Relaxed structures: P4/mmm Ca3BN3(110) on P4/nmm LaCuOSe(101)

2 cells of Ca3BN3(110) on 2 of LaCuOSe(101), with [001] along [010]; the film is strained by −0.2% and −3.9% in the plane and +1.3% along its normal. The learned potential PET-MAD placed the film on the substrate, for up to three pairs of terminations. DFT then relaxed up to 6 Å on each side of the interface, with the rest of the substrate held and the rest of the film rigid, and the same atoms of each slab alone.

The interface (18 B, 54 Ca, 20 Cu, 20 La, 54 N, 20 O and 20 Se atoms), relaxed in r2SCAN+rVV10:
206
Lattice="8.0851 0 0 0 9.6371 0 0 0 53.76" pbc="T T F"
La 0.003 8.889 6.969
La 4.046 8.889 6.969
O 2.025 7.917 7.222
O 6.067 7.917 7.222
Se 2.027 1.628 7.709
Se 6.07 1.628 7.709
Cu 0.007 2.868 7.901
Cu 4.049 2.868 7.901
Se 0.003 5.173 8.461
Se 4.046 5.173 8.461
O 0.003 8.547 9.141
O 4.046 8.547 9.141
Cu 2.025 3.904 9.204
Cu 6.068 3.904 9.204
La 2.022 7.362 9.599
La 6.064 7.362 9.599
La 0 0.87 10.501
La 4.043 0.87 10.501
Cu 0.009 4.587 10.884
Cu 4.051 4.587 10.884
O 2.023 9.367 10.954
O 6.065 9.367 10.954
Se 2.027 3.224 11.582
Se 6.07 3.224 11.582
Se 0 6.732 12.179
Se 4.043 6.732 12.179
O 0 0.579 12.795
O 4.043 0.579 12.795
Cu 2.021 5.398 12.795
Cu 6.064 5.398 12.795
La 2.021 9.095 13.314
La 6.064 9.095 13.314
La 0 2.549 14.112
La 4.043 2.549 14.112
O 2.021 1.427 14.63
O 6.064 1.427 14.63
Cu 0 6.246 14.63
Cu 4.043 6.246 14.63
Se 2.021 4.911 15.247
Se 6.064 4.911 15.247
Se 0 8.428 15.848
Se 4.043 8.428 15.848
O 0 2.275 16.465
O 4.043 2.275 16.465
Cu 2.021 7.093 16.465
Cu 6.064 7.093 16.465
La 2.021 1.153 16.983
La 6.064 1.153 16.983
La 0 4.244 17.782
La 4.043 4.244 17.782
O 2.021 3.123 18.3
O 6.064 3.123 18.3
Cu 0 7.941 18.3
Cu 4.043 7.941 18.3
Se 2.021 6.607 18.917
Se 6.064 6.607 18.917
Se 0.012 0.454 19.516
Se 4.029 0.454 19.516
O 0.006 3.954 20.141
O 4.036 3.954 20.141
Cu 2.02 8.729 20.322
Cu 6.062 8.775 20.261
La 2.021 2.824 20.629
La 6.064 2.796 20.567
La 4.067 5.985 21.486
La 8.059 5.985 21.486
O 6.063 4.764 21.887
O 2.021 4.853 21.919
Cu 0.044 9.373 21.921
Cu 3.995 9.373 21.921
Se 6.063 8.136 22.648
Se 2.02 8.176 22.757
Cu 6.063 0.755 23.243
Se 0.053 1.94 23.271
Se 3.987 1.94 23.27
O 4.198 5.471 24.023
O 7.928 5.473 24.023
La 6.063 4.121 24.051
La 2.02 4.687 24.166
Cu 2.021 1.423 24.57
Ca 4.29 1.149 26.317
Ca 7.837 1.152 26.318
Ca 4.26 6.067 26.304
Ca 7.867 6.072 26.302
N 2.021 5.854 26.402
N 2.021 1.156 26.477
Ca 2.022 8.368 26.483
B 6.061 8.424 26.546
N 4.715 8.425 26.608
N 7.407 8.43 26.608
N 4.727 3.589 26.663
N 7.401 3.595 26.663
B 6.064 3.571 26.767
Ca 2.02 3.517 26.912
N 2.021 8.377 28.943
B 6.063 1.171 29.049
Ca 4.294 8.391 29.008
Ca 7.833 8.399 29.008
Ca 2.021 1.114 29.082
N 4.718 1.17 29.062
N 7.409 1.18 29.062
N 2.021 3.552 29.119
Ca 4.302 3.577 29.109
Ca 7.825 3.586 29.108
Ca 2.021 6.005 29.07
N 4.718 5.981 29.075
B 6.063 5.988 29.059
N 7.409 5.991 29.076
N 2.022 1.163 31.585
Ca 4.266 1.157 31.585
Ca 7.861 1.167 31.584
Ca 2.021 3.57 31.586
N 4.721 3.551 31.584
B 6.063 3.573 31.586
N 7.404 3.59 31.583
N 2.022 5.981 31.585
Ca 4.266 5.976 31.585
Ca 7.861 5.985 31.584
Ca 2.021 8.389 31.586
N 4.721 8.37 31.584
B 6.063 8.391 31.586
N 7.404 8.408 31.583
N 4.721 1.142 34.123
Ca 2.021 1.161 34.124
B 6.063 1.163 34.124
N 7.404 1.181 34.121
N 2.022 3.572 34.123
Ca 4.266 3.566 34.123
Ca 7.861 3.576 34.123
Ca 2.021 5.98 34.124
N 4.721 5.96 34.123
B 6.063 5.982 34.124
N 7.404 5.999 34.121
N 2.022 8.39 34.123
Ca 4.266 8.385 34.123
Ca 7.861 8.395 34.123
N 2.022 1.163 36.661
Ca 4.266 1.157 36.661
Ca 7.861 1.167 36.661
Ca 2.021 3.57 36.662
N 4.721 3.551 36.661
B 6.063 3.573 36.663
N 7.404 3.59 36.66
N 2.022 5.981 36.661
Ca 4.266 5.976 36.661
Ca 7.861 5.985 36.661
Ca 2.021 8.389 36.662
N 4.721 8.37 36.661
B 6.063 8.391 36.663
N 7.404 8.408 36.66
N 4.721 1.142 39.199
Ca 2.021 1.161 39.201
B 6.063 1.163 39.201
N 7.404 1.181 39.198
N 2.022 3.572 39.2
Ca 4.266 3.566 39.2
Ca 7.861 3.576 39.2
Ca 2.021 5.98 39.201
N 4.721 5.96 39.199
B 6.063 5.982 39.201
N 7.404 5.999 39.198
N 2.022 8.39 39.2
Ca 4.266 8.385 39.2
Ca 7.861 8.395 39.2
N 2.022 1.163 41.738
Ca 4.266 1.157 41.738
Ca 7.861 1.167 41.738
Ca 2.021 3.57 41.739
N 4.721 3.551 41.738
B 6.063 3.573 41.739
N 7.404 3.59 41.737
N 2.022 5.981 41.738
Ca 4.266 5.976 41.738
Ca 7.861 5.985 41.738
Ca 2.021 8.389 41.739
N 4.721 8.37 41.738
B 6.063 8.391 41.739
N 7.404 8.408 41.737
Ca 2.02 1.161 44.229
Ca 2.02 5.98 44.229
N 4.72 1.159 44.26
B 6.061 1.163 44.268
N 7.402 1.166 44.256
N 2.021 3.57 44.258
Ca 4.287 3.569 44.272
Ca 7.838 3.575 44.27
N 4.72 5.978 44.26
B 6.061 5.982 44.268
N 7.402 5.985 44.256
N 2.021 8.389 44.258
Ca 4.287 8.387 44.272
Ca 7.838 8.393 44.27
N 2.015 1.16 46.705
Ca 2.017 3.571 46.675
N 7.402 3.572 46.75
N 2.015 5.978 46.705
Ca 2.017 8.389 46.675
N 7.402 8.391 46.75
Ca 4.216 1.161 46.824
Ca 7.899 1.164 46.818
N 4.708 3.57 46.755
B 6.055 3.572 46.801
Ca 4.216 5.98 46.824
Ca 7.899 5.982 46.818
N 4.708 8.389 46.755
B 6.055 8.391 46.801

The strained slab of P4/mmm Ca3BN3(110) alone (18 B, 54 Ca and 54 N atoms), relaxed in r2SCAN+rVV10:
126
Lattice="8.0851 0 0 0 9.6371 0 0 0 33.6" pbc="T T F"
Ca 4.223 1.156 6.639
Ca 7.9 1.16 6.64
Ca 4.223 5.975 6.639
Ca 7.9 5.978 6.64
N 2.019 1.158 6.748
N 4.712 3.565 6.715
B 6.061 3.567 6.67
N 7.41 3.57 6.716
N 2.019 5.976 6.748
N 4.712 8.383 6.715
B 6.061 8.386 6.67
N 7.41 8.388 6.716
Ca 2.02 3.567 6.783
Ca 2.02 8.386 6.783
Ca 2.02 1.158 9.228
N 4.718 1.153 9.189
B 6.062 1.158 9.183
N 7.407 1.163 9.189
N 2.02 3.567 9.181
Ca 4.283 3.563 9.187
Ca 7.841 3.571 9.187
Ca 2.02 5.976 9.228
N 4.718 5.971 9.189
B 6.062 5.976 9.183
N 7.407 5.981 9.189
N 2.02 8.386 9.181
Ca 4.283 8.382 9.187
Ca 7.841 8.389 9.187
N 2.021 1.159 11.721
Ca 4.265 1.153 11.721
Ca 7.86 1.163 11.721
N 4.721 3.547 11.721
Ca 2.02 3.566 11.722
B 6.062 3.569 11.722
N 7.403 3.586 11.719
N 2.021 5.977 11.721
Ca 4.265 5.972 11.721
Ca 7.86 5.981 11.721
Ca 2.02 8.385 11.722
N 4.721 8.366 11.721
B 6.062 8.387 11.722
N 7.403 8.404 11.719
N 4.721 1.138 14.259
Ca 2.02 1.157 14.26
B 6.062 1.159 14.261
N 7.403 1.176 14.258
N 2.021 3.568 14.259
Ca 4.265 3.562 14.259
Ca 7.86 3.572 14.259
Ca 2.02 5.976 14.26
N 4.721 5.956 14.259
B 6.062 5.978 14.261
N 7.403 5.995 14.258
N 2.021 8.386 14.259
Ca 4.265 8.381 14.259
Ca 7.86 8.391 14.259
N 2.021 1.159 16.798
Ca 4.265 1.153 16.798
Ca 7.86 1.163 16.797
N 4.721 3.547 16.797
Ca 2.02 3.566 16.799
B 6.062 3.569 16.799
N 7.403 3.586 16.796
N 2.021 5.977 16.798
Ca 4.265 5.972 16.798
Ca 7.86 5.981 16.797
Ca 2.02 8.385 16.799
N 4.721 8.366 16.797
B 6.062 8.387 16.799
N 7.403 8.404 16.796
N 4.721 1.138 19.336
Ca 2.02 1.157 19.337
B 6.062 1.159 19.337
N 7.403 1.176 19.335
N 2.021 3.568 19.336
Ca 4.265 3.562 19.336
Ca 7.86 3.572 19.336
Ca 2.02 5.976 19.337
N 4.721 5.956 19.336
B 6.062 5.978 19.337
N 7.403 5.995 19.335
N 2.021 8.386 19.336
Ca 4.265 8.381 19.336
Ca 7.86 8.391 19.336
N 2.021 1.159 21.875
Ca 4.265 1.153 21.875
Ca 7.86 1.163 21.874
N 4.721 3.547 21.874
Ca 2.02 3.566 21.875
B 6.062 3.569 21.876
N 7.403 3.586 21.873
N 2.021 5.977 21.875
Ca 4.265 5.972 21.875
Ca 7.86 5.981 21.874
Ca 2.02 8.385 21.875
N 4.721 8.366 21.874
B 6.062 8.387 21.876
N 7.403 8.404 21.873
Ca 2.019 1.157 24.366
N 4.719 1.155 24.396
B 6.06 1.159 24.404
N 7.402 1.162 24.392
N 2.02 3.566 24.395
Ca 4.287 3.565 24.409
Ca 7.837 3.571 24.407
Ca 2.019 5.976 24.366
N 4.719 5.974 24.396
B 6.06 5.978 24.404
N 7.402 5.981 24.392
N 2.02 8.385 24.395
Ca 4.287 8.383 24.409
Ca 7.837 8.389 24.407
N 2.015 1.156 26.842
Ca 2.016 3.567 26.811
N 2.015 5.974 26.842
Ca 2.016 8.385 26.811
N 4.708 3.566 26.891
B 6.055 3.568 26.938
N 7.402 3.568 26.886
N 4.708 8.384 26.891
B 6.055 8.387 26.938
N 7.402 8.387 26.886
Ca 4.216 1.157 26.96
Ca 7.899 1.159 26.955
Ca 4.216 5.976 26.96
Ca 7.899 5.978 26.955

The interface (18 B, 54 Ca, 20 Cu, 20 La, 54 N, 20 O and 20 Se atoms), relaxed in r2SCAN+rVV10:
206
Lattice="8.0851 0 0 0 9.6371 0 0 0 53.76" pbc="T T F"
Se 0.004 3.301 6.699
Se 4.047 3.301 6.699
O 4.041 6.851 7.316
O 8.084 6.851 7.316
Cu 2.025 2.529 7.644
Cu 6.067 2.529 7.644
La 2.013 5.767 7.742
La 6.056 5.767 7.742
La 4.04 8.778 8.614
La 8.083 8.778 8.614
O 2.02 7.721 9.081
O 6.063 7.721 9.081
Cu 0.005 2.937 9.184
Cu 4.048 2.937 9.184
Se 2.027 1.472 9.807
Se 6.07 1.472 9.807
Se 0 5.095 10.341
Se 4.043 5.095 10.341
Cu 2.02 3.709 10.934
Cu 6.062 3.709 10.934
O 0 8.502 10.934
O 4.043 8.502 10.934
La 2.021 7.404 11.481
La 6.063 7.404 11.481
La 0 0.853 12.264
La 4.043 0.853 12.264
Cu 0 4.55 12.782
Cu 4.043 4.55 12.782
O 2.021 9.368 12.782
O 6.064 9.368 12.782
Se 2.021 3.215 13.398
Se 6.064 3.215 13.398
Se 0 6.732 14
Se 4.043 6.732 14
O 0 0.579 14.617
O 4.043 0.579 14.617
Cu 2.021 5.398 14.617
Cu 6.064 5.398 14.617
La 2.021 9.095 15.135
La 6.064 9.095 15.135
La 0 2.549 15.933
La 4.043 2.549 15.933
O 2.021 1.427 16.451
O 6.064 1.427 16.451
Cu 0 6.246 16.451
Cu 4.043 6.246 16.451
Se 2.021 4.911 17.068
Se 6.064 4.911 17.068
Se 0 8.428 17.67
Se 4.043 8.428 17.67
O 0 2.275 18.286
O 4.043 2.275 18.286
Cu 2.021 7.093 18.286
Cu 6.064 7.093 18.286
La 2.021 1.153 18.805
La 6.064 1.153 18.805
La 0.001 4.236 19.604
La 4.043 4.209 19.698
Cu 0 7.858 20.096
Cu 4.043 7.912 20.134
O 2.041 3.121 20.207
O 6.046 3.121 20.206
Se 2.027 6.502 20.706
Se 6.059 6.502 20.706
Se 0 0.554 21.217
Se 4.043 0.573 21.192
Cu 2.013 8.721 21.677
Cu 6.07 8.721 21.676
O 0.002 3.898 21.97
O 4.043 3.802 22.269
La 1.975 2.793 22.54
La 6.113 2.793 22.539
Cu 4.042 9.008 23.224
La 0.003 5.874 23.258
Cu 8.082 9.077 23.292
La 4.045 5.551 23.94
O 1.759 4.614 24.068
O 6.331 4.613 24.064
Se 2.032 8.238 24.119
Se 6.049 8.232 24.118
N 4.052 4.845 26.119
Ca 1.817 4.643 26.466
Ca 6.288 4.639 26.457
B 0.012 2.239 26.733
Ca 6.279 9.446 26.745
N 1.363 2.241 26.786
N 6.746 2.237 26.779
Ca 1.835 9.451 26.75
Ca 4.057 2.21 26.872
B 0.019 6.989 26.962
N 1.363 6.986 26.999
N 6.76 6.976 26.991
Ca 4.055 7.164 26.982
N 4.057 9.536 26.977
N 4.06 2.329 29.231
Ca 1.784 2.262 29.28
Ca 6.335 2.254 29.277
B 0.018 4.636 29.342
Ca 1.779 7.046 29.349
N 4.061 7.033 29.306
Ca 6.342 7.038 29.345
B 0.017 9.479 29.346
N 1.365 4.636 29.371
N 6.756 4.625 29.371
N 1.362 9.487 29.356
Ca 4.061 9.494 29.371
N 6.758 9.476 29.351
Ca 4.06 4.669 29.46
Ca 4.061 2.249 31.868
N 6.761 2.229 31.867
B 0.017 2.251 31.869
N 1.359 2.268 31.866
Ca 1.815 4.664 31.867
N 4.061 4.659 31.867
Ca 6.306 4.654 31.867
N 6.761 7.048 31.867
B 0.017 7.069 31.869
N 1.359 7.087 31.866
Ca 4.061 7.067 31.868
Ca 1.815 9.482 31.867
N 4.061 9.478 31.867
Ca 6.306 9.473 31.867
Ca 6.306 2.245 34.406
Ca 1.815 2.254 34.405
N 4.061 2.25 34.406
N 6.761 4.639 34.405
B 0.017 4.66 34.407
N 1.359 4.677 34.404
Ca 4.061 4.658 34.407
Ca 1.815 7.073 34.405
N 4.061 7.069 34.406
Ca 6.306 7.063 34.406
B 0.017 9.479 34.407
N 1.359 9.496 34.404
Ca 4.061 9.477 34.407
N 6.761 9.457 34.405
Ca 4.061 2.249 36.945
N 6.761 2.229 36.944
B 0.017 2.251 36.945
N 1.359 2.268 36.943
Ca 1.815 4.664 36.944
N 4.061 4.659 36.944
Ca 6.306 4.654 36.944
N 6.761 7.048 36.944
B 0.017 7.069 36.945
N 1.359 7.087 36.943
Ca 4.061 7.067 36.945
Ca 1.815 9.482 36.944
N 4.061 9.478 36.944
Ca 6.306 9.473 36.944
Ca 6.306 2.245 39.483
Ca 1.815 2.254 39.482
N 4.061 2.25 39.482
N 6.761 4.639 39.482
B 0.017 4.66 39.484
N 1.359 4.677 39.481
Ca 4.061 4.658 39.483
Ca 1.815 7.073 39.482
N 4.061 7.069 39.482
Ca 6.306 7.063 39.483
B 0.017 9.479 39.484
N 1.359 9.496 39.481
Ca 4.061 9.477 39.483
N 6.761 9.457 39.482
Ca 4.061 2.249 42.022
N 6.761 2.229 42.02
B 0.017 2.251 42.022
N 1.359 2.268 42.019
Ca 1.815 4.664 42.021
N 4.061 4.659 42.021
Ca 6.306 4.654 42.021
N 6.761 7.048 42.02
B 0.017 7.069 42.022
N 1.359 7.087 42.019
Ca 4.061 7.067 42.022
Ca 1.815 9.482 42.021
N 4.061 9.478 42.021
Ca 6.306 9.473 42.021
N 4.06 2.249 44.541
N 1.357 4.663 44.539
Ca 4.06 4.658 44.512
N 6.759 4.656 44.543
N 4.06 7.067 44.541
N 1.357 9.482 44.539
Ca 4.06 9.476 44.512
N 6.759 9.475 44.543
Ca 6.327 2.247 44.555
Ca 1.792 2.253 44.553
B 0.015 4.66 44.551
Ca 1.792 7.072 44.553
Ca 6.327 7.066 44.555
B 0.015 9.479 44.551
Ca 4.056 2.249 46.958
N 6.748 2.248 47.038
N 1.357 2.251 47.032
N 4.055 4.657 46.988
N 1.357 7.069 47.032
Ca 4.056 7.067 46.958
N 6.748 7.067 47.038
N 4.055 9.475 46.988
B 0.01 2.251 47.084
Ca 1.854 4.66 47.101
Ca 6.256 4.658 47.107
B 0.01 7.069 47.084
Ca 1.854 9.479 47.101
Ca 6.256 9.477 47.107
